Relaxed structures: Ccce AuSn4(010) on Pm-3m NdHg(111)

3 cells of AuSn4(010) on 5 of NdHg(111), with [101] along [1-21]; the film is strained by +0.9% and −2.9% in the plane and +1.3% along its normal. The learned potential PET-MAD placed the film on the substrate, for up to three pairs of terminations. DFT then relaxed up to 6 Å on each side of the interface, with the rest of the substrate held and the rest of the film rigid, and the same atoms of each slab alone.

The interface (12 Au, 30 Hg, 30 Nd and 48 Sn atoms), relaxed in r2SCAN+rVV10:
120
Lattice="0 9.3081 0 -13.4352 -4.6541 0 0 0 38.4" pbc="T T F"
Hg -8.069 -1.561 7.022
Hg -10.756 3.093 7.022
Hg -5.381 3.093 7.022
Hg -0.007 3.093 7.022
Hg -2.695 7.747 7.022
Nd -10.755 -3.112 7.911
Nd -8.068 1.542 7.911
Nd -2.694 1.542 7.911
Nd -5.381 6.196 7.911
Nd -0.007 6.196 7.911
Hg -10.755 -0.008 8.997
Hg -5.381 -0.008 8.997
Hg -8.068 4.646 8.997
Hg -2.694 4.646 8.997
Hg -0.007 9.3 8.997
Nd -8.066 -1.555 10.243
Nd -10.754 3.099 10.243
Nd -5.379 3.1 10.243
Nd -0.005 3.099 10.243
Nd -2.692 7.753 10.243
Hg -10.75 -3.102 11.305
Hg -8.063 1.552 11.305
Hg -2.689 1.552 11.305
Hg -5.376 6.206 11.305
Hg -0.002 6.206 11.305
Nd -10.748 0 12.525
Nd -5.374 0 12.525
Nd 0 0 12.525
Nd -8.061 4.654 12.525
Nd -2.687 4.654 12.525
Hg -8.061 -1.551 13.622
Hg -10.748 3.103 13.622
Hg -5.374 3.103 13.622
Hg 0 3.103 13.622
Hg -2.687 7.757 13.622
Nd -10.748 -3.128 14.636
Nd -5.383 6.168 14.565
Nd -0.002 6.206 14.63
Nd -8.09 1.584 14.713
Nd -2.648 1.575 14.693
Hg -5.382 -0.096 15.729
Hg -10.772 -0.022 15.864
Hg -13.425 4.634 15.921
Hg -8.119 4.718 15.949
Hg -2.645 4.728 15.927
Nd -5.377 3.052 16.692
Nd -8.09 -1.45 16.867
Nd -10.748 3.051 16.933
Nd -0.005 3.065 16.916
Nd -2.677 7.853 16.871
Hg -5.385 6.248 17.624
Hg -0.148 6.282 17.845
Hg -10.597 -3.041 17.862
Hg -2.543 1.492 18.12
Hg -8.242 1.476 18.156
Nd -5.386 0.31 19.008
Nd -7.633 4.534 19.311
Nd -3.144 4.548 19.316
Nd -11.389 -0.137 19.437
Nd -12.848 4.545 19.44
Au -10.182 2.865 19.901
Au -0.602 2.892 19.888
Sn -8.166 -1.62 20.048
Sn -2.645 7.696 20.049
Au -5.412 6.843 20.473
Sn -7.509 2.029 21.501
Sn -3.223 2.043 21.485
Sn -9.776 5.166 21.612
Sn -1.025 5.162 21.645
Sn -12.1 -2.404 21.848
Sn -12.14 2.259 21.844
Sn -5.383 4.308 21.76
Sn -9.759 -0.053 22.046
Sn -5.356 -0.046 22.025
Sn -1.012 -0.086 22.068
Sn -8.215 -2.272 24.307
Sn -2.499 6.984 24.301
Sn -3.853 2.339 24.486
Sn -6.861 2.354 24.493
Sn -9.801 3.987 24.466
Sn -0.907 3.958 24.462
Sn -5.381 5.409 24.506
Sn -11.248 -2.263 24.635
Sn -12.914 2.375 24.648
Sn -5.338 -0.894 24.709
Sn -9.834 0.947 24.728
Sn -0.915 0.938 24.739
Au -7.6 0.019 26.1
Au -12.079 4.673 26.1
Au -3.122 4.673 26.1
Au -12.078 0.02 26.151
Au -3.121 0.019 26.151
Au -7.599 4.674 26.151
Sn -12.803 -2.317 27.643
Sn -6.871 -2.294 27.649
Sn -8.325 2.337 27.643
Sn -11.35 2.36 27.649
Sn -2.393 2.36 27.649
Sn -3.846 6.991 27.643
Sn -9.835 -0.778 27.742
Sn -5.367 0.812 27.744
Sn -5.356 3.876 27.742
Sn -9.845 5.466 27.744
Sn -0.888 5.466 27.744
Sn -0.878 8.53 27.742
Sn -5.353 -0.235 30.529
Sn -9.852 0.249 30.531
Sn -0.896 0.249 30.531
Sn -9.831 4.419 30.529
Sn -0.874 4.419 30.529
Sn -5.374 4.904 30.531
Sn -12.405 -2.328 30.553
Sn -7.279 -2.308 30.558
Sn -11.758 2.346 30.558
Sn -7.927 2.326 30.553
Sn -2.801 2.346 30.558
Sn -3.449 6.98 30.553
Au -9.843 -2.32 31.077
Au -5.364 2.335 31.077
Au -0.886 6.989 31.077

The strained slab of Ccce AuSn4(010) alone (12 Au and 48 Sn atoms), relaxed in r2SCAN+rVV10:
60
Lattice="0 9.3081 0 -13.4352 -4.6541 0 0 0 23.04" pbc="T T F"
Au -9.869 2.269 6.551
Au -0.912 2.27 6.552
Au -5.39 6.923 6.551
Sn -11.796 -2.388 7.088
Sn -7.941 -2.382 7.091
Sn -12.419 2.272 7.091
Sn -7.317 2.266 7.088
Sn -3.463 2.271 7.091
Sn -2.839 6.921 7.088
Sn -9.871 -0.299 7.175
Sn -0.914 -0.299 7.175
Sn -5.388 0.184 7.176
Sn -5.393 4.355 7.175
Sn -9.865 4.838 7.176
Sn -0.909 4.838 7.176
Sn -11.369 -2.376 9.991
Sn -8.358 -2.38 9.995
Sn -5.375 -0.854 9.964
Sn -9.874 0.75 9.962
Sn -0.917 0.75 9.962
Sn -12.837 2.274 9.995
Sn -6.89 2.278 9.991
Sn -3.88 2.274 9.995
Sn -9.854 3.8 9.964
Sn -0.897 3.8 9.964
Sn -5.395 5.404 9.961
Sn -2.412 6.932 9.991
Au -7.624 -0.051 11.501
Au -12.103 4.603 11.501
Au -3.146 4.603 11.501
Au -12.101 -0.05 11.553
Au -3.145 -0.05 11.553
Au -7.623 4.604 11.553
Sn -12.827 -2.387 13.045
Sn -8.348 2.268 13.045
Sn -3.87 6.922 13.045
Sn -6.895 -2.364 13.05
Sn -9.859 -0.847 13.143
Sn -5.391 0.742 13.145
Sn -11.373 2.29 13.05
Sn -2.417 2.29 13.05
Sn -5.38 3.807 13.143
Sn -9.869 5.396 13.145
Sn -0.912 5.396 13.145
Sn -0.902 8.461 13.143
Sn -5.377 -0.305 15.93
Sn -9.876 0.18 15.932
Sn -0.92 0.18 15.932
Sn -9.855 4.35 15.93
Sn -0.898 4.35 15.93
Sn -5.398 4.834 15.932
Sn -12.429 -2.397 15.954
Sn -7.303 -2.378 15.959
Sn -11.782 2.276 15.959
Sn -7.951 2.257 15.954
Sn -2.825 2.276 15.959
Sn -3.473 6.911 15.954
Au -9.867 -2.389 16.478
Au -5.388 2.265 16.478
Au -0.91 6.919 16.478

The interface (12 Au, 30 Hg, 30 Nd and 48 Sn atoms), relaxed in r2SCAN+rVV10:
120
Lattice="0 9.3081 0 -13.4352 -4.6541 0 0 0 38.4" pbc="T T F"
Nd -10.756 -0.015 7.198
Nd -5.382 -0.015 7.198
Nd -8.069 4.639 7.198
Nd -2.695 4.639 7.198
Nd -0.008 9.293 7.198
Hg -8.07 -1.565 8.069
Hg -10.757 3.089 8.069
Hg -5.383 3.089 8.069
Hg -0.009 3.089 8.069
Hg -2.696 7.743 8.069
Nd -10.755 -3.11 9.376
Nd -8.068 1.544 9.376
Nd -2.693 1.544 9.376
Nd -5.38 6.198 9.376
Nd -0.007 6.199 9.376
Hg -10.75 -0.001 10.448
Hg -5.376 -0.001 10.448
Hg -0.002 -0.001 10.448
Hg -8.063 4.653 10.448
Hg -2.689 4.653 10.448
Nd -8.062 -1.553 11.712
Nd -10.749 3.101 11.712
Nd -5.375 3.101 11.712
Nd -0.001 3.101 11.712
Nd -2.688 7.755 11.712
Hg -10.748 -3.103 12.867
Hg -8.061 1.551 12.867
Hg -2.687 1.551 12.867
Hg -5.374 6.205 12.867
Hg 0 6.205 12.867
Nd -10.748 0 13.964
Nd -5.374 0 13.964
Nd 0 0 13.964
Nd -8.061 4.654 13.964
Nd -2.687 4.654 13.964
Hg -5.401 3.046 15.009
Hg -13.346 -1.602 15.302
Hg -8.055 -1.399 15.349
Hg -10.805 3.05 15.253
Hg -2.715 7.882 15.372
Nd -5.4 6.197 16.011
Nd -0.086 6.156 16.041
Nd -10.646 -3.176 16.111
Nd -2.687 1.7 16.131
Nd -8.076 1.714 16.197
Hg -0.04 0.097 16.959
Hg -10.714 0 17.064
Hg -5.428 0.081 17.095
Hg -2.825 4.736 17.247
Hg -7.887 4.711 17.257
Nd -5.274 2.98 18.724
Nd -7.91 -1.247 18.785
Nd -11.437 2.84 18.803
Nd -3.075 8.069 18.836
Hg -0.657 5.814 19.007
Hg -5.488 6.095 18.986
Nd -12.592 -1.817 19.138
Hg -10.007 5.679 19.087
Hg -2.332 1.983 19.172
Hg -8.213 2.08 19.277
Au -0.376 9.145 19.692
Au -10.35 0.178 19.977
Sn -2.946 4.931 20.821
Sn -5.595 -1.464 21.427
Sn -8.202 5.08 21.443
Sn -3.443 0.601 21.617
Sn -12.563 0.67 21.642
Au -5.525 5.023 21.618
Sn -12.133 -4.202 21.71
Sn -1.303 7.396 21.676
Sn -10.174 -1.984 21.762
Sn -8.004 0.275 21.848
Sn -5.852 2.301 21.837
Sn -10.118 2.815 21.792
Sn -1.033 2.876 21.79
Sn -2.872 5.093 24.29
Sn -5.688 6.677 24.332
Sn -13.239 0.427 24.526
Sn -4.19 0.448 24.529
Sn -5.74 3.592 24.495
Sn -8.643 5.127 24.495
Sn -1.271 8.2 24.538
Sn -10.244 -1.069 24.576
Sn -10.208 1.938 24.572
Sn -1.25 1.955 24.563
Sn -11.65 5.076 24.607
Sn -7.183 0.436 24.66
Au -12.466 -1.887 26.119
Au -7.989 -1.888 26.068
Au -12.467 2.766 26.068
Au -7.987 2.767 26.119
Au -3.51 2.766 26.068
Au -3.509 7.421 26.119
Sn -13.191 -4.224 27.611
Sn -8.712 0.43 27.611
Sn -11.738 0.453 27.617
Sn -2.781 0.453 27.617
Sn -7.259 5.107 27.617
Sn -4.234 5.084 27.611
Sn -10.223 -2.685 27.71
Sn -5.755 -1.095 27.712
Sn -5.744 1.969 27.71
Sn -10.233 3.559 27.712
Sn -1.276 3.559 27.712
Sn -1.266 6.623 27.71
Sn -12.793 -4.235 30.521
Sn -10.241 -1.657 30.499
Sn -12.146 0.439 30.526
Sn -8.315 0.419 30.521
Sn -3.189 0.439 30.526
Sn -10.219 2.512 30.497
Sn -1.262 2.512 30.497
Sn -5.762 2.997 30.499
Sn -7.667 5.093 30.526
Sn -3.837 5.074 30.521
Sn -5.741 7.166 30.497
Sn -1.284 7.651 30.499
Au -5.752 0.428 31.045
Au -10.231 5.082 31.045
Au -1.274 5.082 31.045
